Relaxed structures from a DFT study of the coincidence interface of C54 TiSi2(001) with Ta-terminated WC-type TaN(0001)

They can include metastable forms and reference structures, such as a clean host or a free molecule. Learned potentials proposed many of the starting structures, and made any amorphous part.

A slab (N57Si56Ta76Ti28), relaxed in r2SCAN with the first 38 atoms held:
217
Lattice="11.873 4.1324 0 2.3153 12.3972 0 0 0 30.5142" pbc="T T F"
N 0 0 23.072
N 4.496 2.175 23.072
N 1.615 2.392 23.072
N 8.992 4.35 23.072
N 6.111 4.567 23.072
N 3.231 4.785 23.072
N 10.608 6.742 23.072
N 7.727 6.96 23.072
N 4.846 7.177 23.072
N 1.965 7.395 23.072
N 12.223 9.135 23.072
N 9.342 9.352 23.072
N 6.461 9.57 23.072
N 3.581 9.787 23.072
N 10.958 11.745 23.072
N 8.077 11.962 23.072
N 5.196 12.18 23.072
N 12.573 14.137 23.072
N 9.692 14.355 23.072
Ta 2.997 1.45 24.514
Ta 7.494 3.625 24.514
Ta 4.613 3.842 24.514
Ta 1.732 4.06 24.514
Ta 11.99 5.8 24.514
Ta 9.109 6.017 24.514
Ta 6.228 6.235 24.514
Ta 3.347 6.452 24.514
Ta 10.724 8.41 24.514
Ta 7.843 8.627 24.514
Ta 4.963 8.845 24.514
Ta 2.082 9.062 24.514
Ta 12.34 10.802 24.514
Ta 9.459 11.02 24.514
Ta 6.578 11.237 24.514
Ta 3.697 11.455 24.514
Ta 11.074 13.412 24.514
Ta 8.193 13.63 24.514
Ta 12.69 15.805 24.514
Si 1.23 1.367 6.982
Si 11.121 3.884 7.038
Si 1.539 3.983 7.025
Si 6.337 4.013 6.988
Si 8.31 5.644 7.037
Ti 1.382 6.794 6.99
Ti 10.819 6.811 7.039
Si 3.716 8.271 7.041
Si 8.349 8.276 6.968
Si 10.675 9.585 6.996
Ti 8.481 10.991 6.994
Si 11.051 12.348 6.98
Si 13.402 13.633 6.958
Si 8.34 13.791 7.023
Ti 10.931 15.101 7.02
Ti 3.78 2.689 7.083
Si 3.592 5.489 7.09
Ti 6.022 6.816 7.077
Si 6.144 9.512 7.052
Ti 3.849 10.97 7.066
Si 6.273 12.293 7.091
Ti 9.717 4.761 9.034
Si 7.331 3.382 9.122
Ti 4.964 4.751 9.105
Si 12.106 6.129 9.126
Si 9.619 7.516 9.105
Ti 12.035 8.872 9.054
Si 9.711 10.33 9.113
Si 12.027 11.59 9.099
Ti 4.916 13.039 9.107
Ti 9.708 13.041 9.057
Si 12.127 14.403 9.094
Si 5.032 2.039 9.204
Si 2.537 3.359 9.2
Si 2.589 6.172 9.204
Si 7.31 6.15 9.208
Si 4.857 7.511 9.233
Ti 2.567 8.881 9.232
Ti 7.3 8.898 9.235
Si 5.007 10.275 9.23
Si 2.561 11.632 9.205
Si 7.279 11.612 9.207
Si 9.682 3.37 11.242
Si 9.746 6.147 11.248
Si 12.051 7.506 11.208
Ti 9.619 8.922 11.202
Si 12.103 10.247 11.237
Si 9.637 11.676 11.246
Ti 12.118 12.992 11.194
Si 9.714 14.404 11.21
Ti 0.204 0.665 11.336
Si 2.668 2.01 11.333
Si 4.902 3.387 11.343
Ti 7.358 4.718 11.331
Ti 2.561 4.762 11.349
Si 5.009 6.083 11.326
Si 7.247 7.468 11.339
Si 2.611 10.318 11.328
Si 4.857 11.709 11.316
Ti 7.316 13.027 11.348
Si 2.513 7.486 11.397
Ti 4.932 8.894 11.443
Si 7.345 10.286 11.398
Si 10.891 8.28 13.15
Si 10.849 13.605 13.155
Ti 10.872 10.952 13.34
Ti 6.3 2.598 13.41
Ti 1.308 2.746 13.396
Ti 8.532 6.9 13.369
Ti 3.906 6.995 13.428
Ti 5.954 10.878 13.408
Ti 13.204 14.998 13.367
Si 6.153 5.238 13.503
Si 8.657 9.583 13.522
Si 13.057 12.337 13.527
Si 3.691 12.533 13.528
Si 6.282 13.613 13.525
Si 8.649 4.163 13.621
Si 3.552 4.289 13.581
Si 10.787 5.358 13.61
Si 1.353 5.458 13.621
Si 6.3 8.132 13.601
Si 3.586 9.686 13.609
Si 8.44 12.241 13.631
Ta 10.754 8.391 15.699
Ta 11.047 13.431 15.709
Ta 2.939 1.4 15.8
Ta 4.637 3.87 15.801
Ta 9.13 5.993 15.847
Ta 6.225 6.329 15.789
Ta 7.827 8.623 15.791
Ta 4.939 8.848 15.815
Ta 2.098 9.068 15.793
Ta 12.353 10.834 15.78
Ta 9.441 11.004 15.796
Ta 3.697 11.375 15.797
Ta 7.449 3.661 15.864
Ta 1.751 4.036 15.879
Ta 12.031 5.767 15.851
Ta 3.32 6.391 15.916
Ta 6.618 11.265 15.912
Ta 8.154 13.656 15.865
Ta 12.649 15.838 15.857
N 9.352 9.343 17.25
N 10.954 11.747 17.24
N 4.477 2.182 17.291
N 1.62 2.389 17.313
N 8.976 4.35 17.321
N 6.104 4.602 17.297
N 3.242 4.76 17.333
N 10.629 6.745 17.275
N 7.741 6.964 17.281
N 4.835 7.182 17.3
N 1.957 7.407 17.298
N 12.222 9.137 17.266
N 6.459 9.567 17.294
N 3.582 9.769 17.299
N 8.102 11.977 17.318
N 5.187 12.17 17.3
N 2.32 12.372 17.298
N 12.559 14.139 17.255
N 9.688 14.361 17.272
Ta 2.997 1.446 18.734
Ta 7.49 3.629 18.735
Ta 4.611 3.842 18.736
Ta 1.729 4.058 18.74
Ta 11.989 5.793 18.733
Ta 9.112 6.021 18.73
Ta 6.228 6.241 18.728
Ta 3.343 6.453 18.745
Ta 10.727 8.41 18.702
Ta 7.849 8.628 18.717
Ta 4.964 8.841 18.729
Ta 2.072 9.06 18.722
Ta 12.334 10.804 18.713
Ta 9.465 11.021 18.715
Ta 6.582 11.235 18.74
Ta 3.694 11.449 18.732
Ta 11.071 13.413 18.701
Ta 8.196 13.632 18.735
Ta 12.684 15.799 18.732
N 4.495 2.176 20.183
N 1.614 2.39 20.184
N 8.992 4.351 20.182
N 6.11 4.572 20.183
N 3.23 4.784 20.188
N 10.609 6.746 20.175
N 7.729 6.963 20.177
N 4.846 7.179 20.185
N 1.96 7.396 20.178
N 12.217 9.136 20.172
N 9.347 9.351 20.167
N 6.464 9.568 20.18
N 3.578 9.784 20.178
N 10.958 11.746 20.167
N 8.081 11.961 20.18
N 5.195 12.177 20.184
N 2.315 12.393 20.182
N 12.568 14.134 20.174
N 9.695 14.353 20.177
Ta 2.996 1.449 21.636
Ta 7.493 3.625 21.635
Ta 4.612 3.843 21.637
Ta 1.729 4.06 21.636
Ta 11.988 5.799 21.635
Ta 9.109 6.018 21.633
Ta 6.228 6.236 21.635
Ta 3.345 6.453 21.638
Ta 10.723 8.41 21.627
Ta 7.845 8.628 21.63
Ta 4.962 8.845 21.635
Ta 2.079 9.062 21.632
Ta 12.337 10.802 21.629
Ta 9.46 11.019 21.629
Ta 6.578 11.236 21.637
Ta 3.696 11.453 21.635
Ta 11.073 13.411 21.627
Ta 8.194 13.629 21.635
Ta 12.688 15.803 21.634

A slab (N57Si58Ta76Ti29), relaxed in r2SCAN with the first 38 atoms held:
220
Lattice="11.873 4.1324 0 2.3153 12.3972 0 0 0 30.5142" pbc="T T F"
N 0 0 23.072
N 4.496 2.175 23.072
N 1.615 2.392 23.072
N 8.992 4.35 23.072
N 6.111 4.567 23.072
N 3.231 4.785 23.072
N 10.608 6.742 23.072
N 7.727 6.96 23.072
N 4.846 7.177 23.072
N 1.965 7.395 23.072
N 12.223 9.135 23.072
N 9.342 9.352 23.072
N 6.461 9.57 23.072
N 3.581 9.787 23.072
N 10.958 11.745 23.072
N 8.077 11.962 23.072
N 5.196 12.18 23.072
N 12.573 14.137 23.072
N 9.692 14.355 23.072
Ta 1.499 0.725 24.514
Ta 5.995 2.9 24.514
Ta 3.114 3.117 24.514
Ta 10.491 5.075 24.514
Ta 7.61 5.292 24.514
Ta 4.729 5.51 24.514
Ta 1.849 5.727 24.514
Ta 12.106 7.467 24.514
Ta 9.226 7.685 24.514
Ta 6.345 7.902 24.514
Ta 3.464 8.12 24.514
Ta 10.841 10.077 24.514
Ta 7.96 10.295 24.514
Ta 5.079 10.512 24.514
Ta 2.199 10.73 24.514
Ta 12.456 12.47 24.514
Ta 9.576 12.687 24.514
Ta 6.695 12.905 24.514
Ta 11.191 15.08 24.514
Si 11.521 11.033 6.494
Si 1.937 5.971 6.641
Si 3.912 10.044 6.554
Si 11.425 14.653 6.636
Si 6.87 3.266 6.675
Si 1.777 3.367 6.682
Si 11.82 5.74 6.689
Si 7.071 11.511 6.714
Si 7.129 14.056 6.73
Ti 4.386 4.619 6.783
Ti 9.284 4.823 6.82
Si 6.902 5.938 6.758
Si 4.018 7.554 6.8
Si 8.772 7.583 6.799
Ti 11.297 8.517 6.79
Ti 1.632 8.682 6.844
Si 9.074 10.181 6.81
Ti 4.472 12.63 6.757
Ti 9.439 12.865 6.845
Si 13.804 15.546 6.754
Ti 6.542 8.896 6.914
Ti 3.286 2.57 8.576
Si 0.8 3.842 8.848
Si 5.665 3.896 8.828
Ti 10.334 6.616 8.762
Ti 5.482 6.676 8.816
Si 0.937 1.086 8.875
Si 3.124 5.328 8.851
Si 7.892 5.334 8.883
Si 10.243 9.417 8.931
Ti 12.618 10.783 8.858
Si 5.638 11.991 8.852
Si 7.936 13.475 8.941
Ti 10.259 14.917 8.948
Si 10.413 3.911 8.953
Si 3.085 8.088 8.978
Si 7.834 8.078 8.997
Ti 3.146 10.794 8.972
Si 10.282 12.103 9.047
Si 12.573 13.538 9
Si 5.422 9.45 9.054
Ti 7.922 10.798 9.116
Si 3.168 1.183 10.625
Si 3.268 3.842 10.882
Si 1.06 5.251 10.857
Si 10.14 7.924 10.879
Ti 0.894 2.5 11.041
Si 8.032 4.065 10.957
Si 5.449 5.209 10.988
Si 12.563 12.121 11.006
Ti 5.546 2.587 11.054
Si 10.291 5.274 11.06
Ti 7.886 6.635 11.114
Ti 3.208 6.668 11.137
Si 5.6 8.05 11.053
Si 3.228 9.466 11.111
Si 3.277 12.195 11.132
Si 10.076 13.423 11.059
Ti 12.591 14.897 11.121
Si 7.882 9.333 11.186
Ti 10.318 10.688 11.215
Ti 5.553 10.774 11.34
Si 7.681 12.346 11.289
Si 11.639 8.448 12.575
Si 10.563 15.044 12.847
Si 1.933 8.617 12.95
Ti 3.063 1.194 13.032
Si 5.374 6.497 13.012
Ti 2.211 4.473 13.13
Ti 6.722 4.469 13.224
Ti 11.612 4.558 13.197
Ti 9.257 8.733 13.22
Ti 11.331 12.783 13.181
Ti 4.375 8.782 13.287
Ti 8.599 13.634 13.361
Si 6.783 9.344 13.479
Si 4.575 3.211 13.629
Si 4.067 11.331 13.556
Si 6.876 11.662 13.562
Si 7.797 6.775 13.727
Si 12.202 10.453 13.684
Si 9.489 11.158 13.683
Si 12.8 14.802 13.704
Si 1.067 2.414 13.755
Si 9.124 4.627 13.819
Si 3.075 6.652 13.786
Si 10.517 6.711 13.844
Ta 4.712 5.46 15.657
Ta 6.359 7.913 15.75
Ta 1.522 0.711 15.78
Ta 5.978 2.908 15.848
Ta 3.03 3.082 15.769
Ta 10.8 10.11 15.85
Ta 7.982 10.305 15.752
Ta 5.13 10.477 15.818
Ta 2.306 10.749 15.797
Ta 12.502 12.508 15.771
Ta 9.595 12.719 15.831
Ta 6.679 12.955 15.797
Ta 11.156 15.069 15.757
Ta 10.526 5.046 15.925
Ta 7.602 5.29 15.892
Ta 1.807 5.724 15.852
Ta 12.067 7.495 15.912
Ta 9.226 7.669 15.896
Ta 3.468 8.11 15.881
N 3.223 4.778 17.247
N 4.852 7.165 17.248
N 4.482 2.187 17.277
N 1.599 2.382 17.301
N 8.991 4.338 17.313
N 6.089 4.573 17.27
N 7.713 6.962 17.323
N 1.96 7.388 17.302
N 12.212 9.152 17.325
N 9.331 9.35 17.3
N 6.48 9.554 17.265
N 3.619 9.784 17.294
N 10.981 11.764 17.278
N 8.075 11.971 17.259
N 5.207 12.176 17.277
N 2.335 12.384 17.307
N 12.584 14.147 17.251
N 9.691 14.361 17.282
N 10.6 6.735 17.353
Ta 1.505 0.721 18.727
Ta 5.99 2.904 18.723
Ta 3.111 3.12 18.714
Ta 7.605 5.291 18.745
Ta 4.724 5.51 18.693
Ta 1.85 5.731 18.734
Ta 6.344 7.897 18.714
Ta 3.47 8.116 18.73
Ta 10.84 10.086 18.735
Ta 7.962 10.298 18.714
Ta 5.09 10.514 18.72
Ta 2.208 10.726 18.722
Ta 12.462 12.477 18.718
Ta 9.578 12.691 18.721
Ta 6.696 12.907 18.715
Ta 11.195 15.078 18.718
Ta 10.49 5.069 18.761
Ta 12.104 7.468 18.757
Ta 9.218 7.685 18.758
N 4.494 2.176 20.171
N 1.619 2.391 20.181
N 8.989 4.344 20.188
N 6.103 4.568 20.174
N 3.234 4.785 20.169
N 10.606 6.741 20.199
N 7.72 6.96 20.187
N 4.847 7.173 20.169
N 1.966 7.397 20.177
N 12.222 9.14 20.188
N 9.339 9.358 20.183
N 6.464 9.569 20.171
N 3.586 9.788 20.176
N 10.96 11.75 20.176
N 8.076 11.964 20.169
N 5.2 12.179 20.174
N 2.322 12.391 20.184
N 12.576 14.137 20.172
N 9.693 14.356 20.173
Ta 1.502 0.724 21.634
Ta 5.995 2.9 21.631
Ta 3.116 3.118 21.63
Ta 10.492 5.073 21.643
Ta 7.608 5.291 21.638
Ta 4.729 5.51 21.626
Ta 1.851 5.729 21.634
Ta 12.108 7.468 21.642
Ta 9.224 7.686 21.642
Ta 6.344 7.903 21.631
Ta 3.467 8.12 21.632
Ta 10.841 10.08 21.637
Ta 7.96 10.297 21.631
Ta 5.082 10.512 21.631
Ta 2.202 10.728 21.633
Ta 12.458 12.471 21.631
Ta 9.576 12.689 21.63
Ta 6.697 12.906 21.629
Ta 11.192 15.078 21.632

A slab (N57Si54Ta76Ti27), relaxed in r2SCAN with the first 38 atoms held:
214
Lattice="11.873 4.1324 0 2.3153 12.3972 0 0 0 30.5142" pbc="T T F"
N 0 0 23.072
N 4.496 2.175 23.072
N 1.615 2.392 23.072
N 8.992 4.35 23.072
N 6.111 4.567 23.072
N 3.231 4.785 23.072
N 10.608 6.742 23.072
N 7.727 6.96 23.072
N 4.846 7.177 23.072
N 1.965 7.395 23.072
N 12.223 9.135 23.072
N 9.342 9.352 23.072
N 6.461 9.57 23.072
N 3.581 9.787 23.072
N 10.958 11.745 23.072
N 8.077 11.962 23.072
N 5.196 12.18 23.072
N 12.573 14.137 23.072
N 9.692 14.355 23.072
Ta 2.997 1.45 24.514
Ta 7.494 3.625 24.514
Ta 4.613 3.842 24.514
Ta 1.732 4.06 24.514
Ta 11.99 5.8 24.514
Ta 9.109 6.017 24.514
Ta 6.228 6.235 24.514
Ta 3.347 6.452 24.514
Ta 10.724 8.41 24.514
Ta 7.843 8.627 24.514
Ta 4.963 8.845 24.514
Ta 2.082 9.062 24.514
Ta 12.34 10.802 24.514
Ta 9.459 11.02 24.514
Ta 6.578 11.237 24.514
Ta 3.697 11.455 24.514
Ta 11.074 13.412 24.514
Ta 8.193 13.63 24.514
Ta 12.69 15.805 24.514
Si 7.87 6.714 6.881
Si 7.682 12.146 6.946
Ti 2.855 1.311 7.039
Si 5.482 2.403 6.997
Si 2.578 4.146 7.013
Si 7.421 4.12 6.989
Ti 10.11 5.271 7.011
Si 2.814 6.745 7.026
Si 10.065 8.01 7.05
Ti 7.593 9.446 7.026
Si 12.62 14.879 7.046
Ti 5.168 5.352 7.061
Si 12.308 6.849 7.086
Si 5.078 8.155 7.143
Ti 2.904 9.441 7.06
Ti 12.247 9.569 7.07
Si 9.896 10.926 7.097
Si 5.174 10.976 7.069
Si 2.96 12.131 7.101
Si 12.372 12.242 7.093
Ti 10.066 13.63 7.079
Ti 4.062 3.325 8.934
Ti 8.845 3.25 8.954
Si 8.792 6.024 9.077
Ti 6.478 7.379 9.06
Si 6.381 10.198 9.147
Si 6.444 12.925 9.092
Si 1.639 1.921 9.215
Si 1.678 4.734 9.213
Si 6.485 4.69 9.177
Si 11.283 4.659 9.194
Si 4.007 6.07 9.168
Ti 1.68 7.408 9.246
Si 8.832 8.809 9.161
Si 11.083 10.186 9.245
Si 11.221 12.927 9.218
Si 13.545 14.237 9.221
Si 8.746 14.278 9.191
Ti 11.162 7.402 9.335
Si 4.095 8.852 9.284
Ti 8.749 11.581 9.271
Ti 4.065 11.586 9.366
Si 3.96 1.966 11.023
Si 8.976 4.604 11.012
Si 6.459 8.724 11.132
Si 4.174 4.638 11.175
Ti 6.467 3.291 11.341
Ti 8.858 7.382 11.33
Si 8.638 10.149 11.334
Si 11.11 14.406 11.291
Ti 13.513 15.629 11.349
Ti 1.709 3.341 11.379
Si 1.687 6.036 11.431
Si 6.459 5.986 11.39
Ti 4.1 7.377 11.372
Si 1.82 8.77 11.395
Si 11.22 8.892 11.412
Ti 6.355 11.65 11.368
Ti 11.199 11.582 11.383
Si 8.75 13.02 11.449
Si 11.166 5.911 11.494
Si 4.069 10.13 11.535
Si 1.54 0.642 11.615
Ti 4.779 1.788 13.317
Ti 8.315 4.788 13.331
Ti 3.054 5.032 13.411
Ti 9.709 9.438 13.432
Ti 6.025 9.645 13.381
Ti 12.363 13.724 13.371
Si 10.287 6.778 13.617
Si 2.266 7.572 13.556
Si 12.279 8.511 13.628
Si 2.097 2.46 13.71
Si 5.833 4.253 13.689
Si 4.856 7.253 13.743
Si 7.786 7.347 13.691
Si 2.553 11.21 13.674
Si 7.964 11.628 13.657
Si 10.579 11.892 13.749
Si 5.076 12.176 13.664
Si 9.759 14.598 13.67
Ta 12.001 5.817 15.741
Ta 6.239 6.194 15.746
Ta 12.339 10.812 15.682
Ta 3.015 1.421 15.839
Ta 4.554 3.81 15.847
Ta 9.099 6.017 15.827
Ta 3.325 6.463 15.846
Ta 10.721 8.404 15.823
Ta 2.083 9.107 15.768
Ta 3.737 11.438 15.848
Ta 11.048 13.436 15.829
Ta 8.199 13.615 15.806
Ta 12.698 15.824 15.769
Ta 7.48 3.633 15.866
Ta 1.744 4.071 15.876
Ta 7.84 8.664 15.868
Ta 4.969 8.811 15.873
Ta 9.441 11.001 15.874
Ta 6.577 11.228 15.858
N 1.943 7.406 17.249
N 4.505 2.16 17.299
N 1.614 2.383 17.279
N 11.87 4.135 17.255
N 8.998 4.35 17.277
N 6.095 4.565 17.288
N 3.226 4.791 17.313
N 10.623 6.733 17.27
N 7.716 6.962 17.281
N 4.853 7.162 17.293
N 12.22 9.155 17.273
N 9.349 9.346 17.312
N 6.454 9.574 17.316
N 3.583 9.79 17.303
N 10.967 11.744 17.267
N 8.072 11.958 17.319
N 5.209 12.179 17.321
N 12.573 14.156 17.254
N 9.685 14.367 17.309
Ta 2.996 1.448 18.739
Ta 7.493 3.627 18.735
Ta 4.61 3.841 18.736
Ta 1.728 4.061 18.734
Ta 11.989 5.796 18.705
Ta 9.11 6.016 18.723
Ta 6.224 6.231 18.72
Ta 3.342 6.454 18.729
Ta 10.727 8.409 18.726
Ta 7.842 8.622 18.741
Ta 4.958 8.841 18.74
Ta 2.077 9.066 18.709
Ta 12.338 10.807 18.699
Ta 9.463 11.02 18.741
Ta 6.58 11.235 18.748
Ta 3.694 11.455 18.732
Ta 11.076 13.417 18.722
Ta 8.195 13.629 18.735
Ta 12.69 15.808 18.709
N 4.497 2.174 20.184
N 1.611 2.391 20.176
N 11.871 4.135 20.171
N 8.996 4.35 20.176
N 6.11 4.57 20.181
N 3.228 4.786 20.182
N 10.611 6.74 20.171
N 7.725 6.955 20.178
N 4.845 7.173 20.179
N 1.959 7.398 20.168
N 12.222 9.14 20.172
N 9.345 9.35 20.183
N 6.461 9.566 20.19
N 3.575 9.787 20.178
N 10.964 11.745 20.174
N 8.079 11.963 20.188
N 5.194 12.179 20.186
N 12.574 14.139 20.169
N 9.694 14.355 20.18
Ta 2.995 1.45 21.636
Ta 7.494 3.625 21.634
Ta 4.611 3.843 21.636
Ta 1.73 4.06 21.634
Ta 11.988 5.799 21.629
Ta 9.109 6.016 21.631
Ta 6.227 6.234 21.633
Ta 3.344 6.453 21.633
Ta 10.725 8.409 21.632
Ta 7.843 8.625 21.638
Ta 4.96 8.843 21.637
Ta 2.079 9.062 21.629
Ta 12.339 10.803 21.628
Ta 9.46 11.019 21.636
Ta 6.577 11.236 21.64
Ta 3.694 11.454 21.634
Ta 11.075 13.412 21.631
Ta 8.194 13.63 21.637
Ta 12.689 15.805 21.628

A slab (N57Si56Ta76Ti28), relaxed in r2SCAN with the first 38 atoms held:
217
Lattice="11.873 4.1324 0 2.3153 12.3972 0 0 0 30.5142" pbc="T T F"
N 0 0 23.072
N 4.496 2.175 23.072
N 1.615 2.392 23.072
N 8.992 4.35 23.072
N 6.111 4.567 23.072
N 3.231 4.785 23.072
N 10.608 6.742 23.072
N 7.727 6.96 23.072
N 4.846 7.177 23.072
N 1.965 7.395 23.072
N 12.223 9.135 23.072
N 9.342 9.352 23.072
N 6.461 9.57 23.072
N 3.581 9.787 23.072
N 10.958 11.745 23.072
N 8.077 11.962 23.072
N 5.196 12.18 23.072
N 12.573 14.137 23.072
N 9.692 14.355 23.072
Ta 2.997 1.45 24.514
Ta 7.494 3.625 24.514
Ta 4.613 3.842 24.514
Ta 1.732 4.06 24.514
Ta 11.99 5.8 24.514
Ta 9.109 6.017 24.514
Ta 6.228 6.235 24.514
Ta 3.347 6.452 24.514
Ta 10.724 8.41 24.514
Ta 7.843 8.627 24.514
Ta 4.963 8.845 24.514
Ta 2.082 9.062 24.514
Ta 12.34 10.802 24.514
Ta 9.459 11.02 24.514
Ta 6.578 11.237 24.514
Ta 3.697 11.455 24.514
Ta 11.074 13.412 24.514
Ta 8.193 13.63 24.514
Ta 12.69 15.805 24.514
Si 4.067 4.395 6.949
Si 8.801 4.405 6.913
Si 6.021 8.733 6.895
Si 11.234 11.27 6.925
Ti 3.909 1.681 6.965
Si 1.762 3.159 6.97
Si 6.211 3.165 6.959
Ti 1.646 5.884 7.012
Ti 6.386 5.862 6.974
Ti 11.118 5.9 6.973
Si 4.103 7.062 6.989
Si 8.906 7.105 7.004
Si 10.911 8.687 6.978
Ti 3.754 9.956 7.013
Ti 8.646 9.981 7.048
Si 6.381 11.323 6.957
Si 3.701 12.678 6.985
Si 8.449 12.839 7.047
Si 13.18 12.896 6.997
Ti 10.908 14.115 6.977
Si 13.251 15.571 6.953
Ti 7.479 7.971 8.905
Ti 2.698 7.897 9.029
Ti 12.266 7.921 9.033
Ti 5.042 12.028 9.048
Ti 9.819 12.01 9.022
Si 0.409 1.083 9.11
Si 2.705 2.34 9.093
Si 2.832 5.143 9.088
Si 7.576 5.145 9.056
Si 5.089 9.273 9.074
Si 2.601 10.68 9.103
Si 7.397 10.671 9.133
Si 12.186 10.663 9.093
Si 12.137 13.425 9.148
Si 9.748 14.806 9.114
Ti 5.149 3.773 9.216
Ti 9.844 3.82 9.199
Si 5.132 6.523 9.15
Si 9.854 6.524 9.177
Si 9.914 9.32 9.168
Si 7.453 13.467 9.19
Si 7.382 6.589 10.978
Si 9.83 13.368 11.138
Si 2.829 1.006 11.224
Ti 2.868 3.712 11.193
Si 2.688 6.509 11.243
Si 7.524 9.266 11.211
Si 12.329 9.268 11.162
Si 5.026 10.624 11.152
Ti 2.549 12.086 11.203
Si 12.057 14.761 11.231
Ti 7.496 3.859 11.312
Si 5.184 5.205 11.321
Si 12.17 6.557 11.25
Ti 5.077 7.936 11.335
Ti 9.859 7.959 11.349
Si 2.682 9.28 11.259
Si 9.76 10.673 11.339
Ti 7.43 12.02 11.304
Ti 12.2 11.996 11.32
Si 5.163 2.346 11.424
Si 9.826 5.276 11.444
Si 1.506 4.196 13.121
Si 3.848 11.304 13.088
Ti 1.538 1.61 13.333
Ti 3.832 5.574 13.348
Ti 8.145 6.53 13.283
Ti 6.222 9.902 13.332
Ti 11.308 9.776 13.38
Ti 13.135 14.153 13.354
Ti 9.275 14.351 13.371
Si 3.709 2.972 13.568
Si 11.367 4.308 13.645
Si 6.247 4.531 13.597
Si 10.925 7.079 13.628
Si 1.689 7.236 13.613
Si 3.654 8.849 13.644
Si 8.917 9.069 13.606
Si 8.33 11.809 13.628
Si 5.96 12.504 13.643
Si 8.855 3.91 13.666
Si 11.089 12.262 13.67
Si 5.623 7.457 13.754
Ta 1.708 4.095 15.694
Ta 3.725 11.455 15.692
Ta 3.012 1.5 15.786
Ta 4.646 3.863 15.782
Ta 11.98 5.798 15.796
Ta 9.115 5.971 15.801
Ta 6.228 6.182 15.824
Ta 3.324 6.52 15.825
Ta 7.771 8.568 15.823
Ta 2.08 9.066 15.847
Ta 9.471 10.988 15.773
Ta 8.204 13.591 15.841
Ta 7.489 3.6 15.869
Ta 10.678 8.412 15.852
Ta 4.989 8.867 15.907
Ta 12.304 10.837 15.859
Ta 6.6 11.229 15.872
Ta 11.077 13.476 15.866
Ta 12.698 15.776 15.857
N 1.613 2.408 17.238
N 3.221 4.801 17.23
N 4.499 2.19 17.276
N 8.992 4.333 17.314
N 6.11 4.556 17.311
N 10.608 6.74 17.284
N 7.736 6.93 17.288
N 4.855 7.169 17.302
N 1.952 7.402 17.314
N 12.213 9.139 17.258
N 9.315 9.346 17.283
N 6.466 9.576 17.329
N 3.582 9.803 17.293
N 10.943 11.761 17.296
N 8.094 11.952 17.303
N 5.194 12.19 17.257
N 2.333 12.392 17.262
N 12.585 14.136 17.321
N 9.674 14.351 17.312
Ta 2.995 1.458 18.707
Ta 7.492 3.621 18.746
Ta 4.603 3.843 18.715
Ta 1.729 4.064 18.692
Ta 11.994 5.804 18.71
Ta 9.112 6.011 18.727
Ta 6.229 6.229 18.735
Ta 3.344 6.449 18.724
Ta 10.723 8.407 18.724
Ta 7.844 8.621 18.734
Ta 4.962 8.843 18.748
Ta 2.085 9.064 18.741
Ta 12.335 10.802 18.733
Ta 9.454 11.017 18.727
Ta 6.578 11.241 18.736
Ta 3.702 11.462 18.709
Ta 11.071 13.411 18.746
Ta 8.188 13.63 18.732
Ta 12.696 15.805 18.739
N 0.007 0.003 20.172
N 4.492 2.178 20.172
N 1.616 2.397 20.162
N 8.994 4.35 20.185
N 6.107 4.565 20.181
N 3.225 4.784 20.167
N 10.61 6.741 20.173
N 7.729 6.955 20.181
N 4.845 7.173 20.183
N 1.965 7.393 20.181
N 12.224 9.131 20.171
N 9.341 9.351 20.179
N 6.463 9.57 20.186
N 3.582 9.794 20.18
N 10.954 11.742 20.183
N 8.077 11.961 20.182
N 5.193 12.185 20.17
N 12.575 14.138 20.188
N 9.688 14.353 20.189
Ta 2.995 1.451 21.627
Ta 7.492 3.624 21.639
Ta 4.609 3.842 21.63
Ta 1.731 4.059 21.624
Ta 11.991 5.801 21.627
Ta 9.11 6.017 21.634
Ta 6.227 6.233 21.636
Ta 3.345 6.45 21.633
Ta 10.724 8.409 21.631
Ta 7.843 8.626 21.636
Ta 4.962 8.845 21.638
Ta 2.082 9.062 21.638
Ta 12.338 10.8 21.634
Ta 9.457 11.018 21.635
Ta 6.576 11.238 21.635
Ta 3.697 11.457 21.63
Ta 11.073 13.411 21.639
Ta 8.19 13.63 21.636
Ta 12.691 15.806 21.636
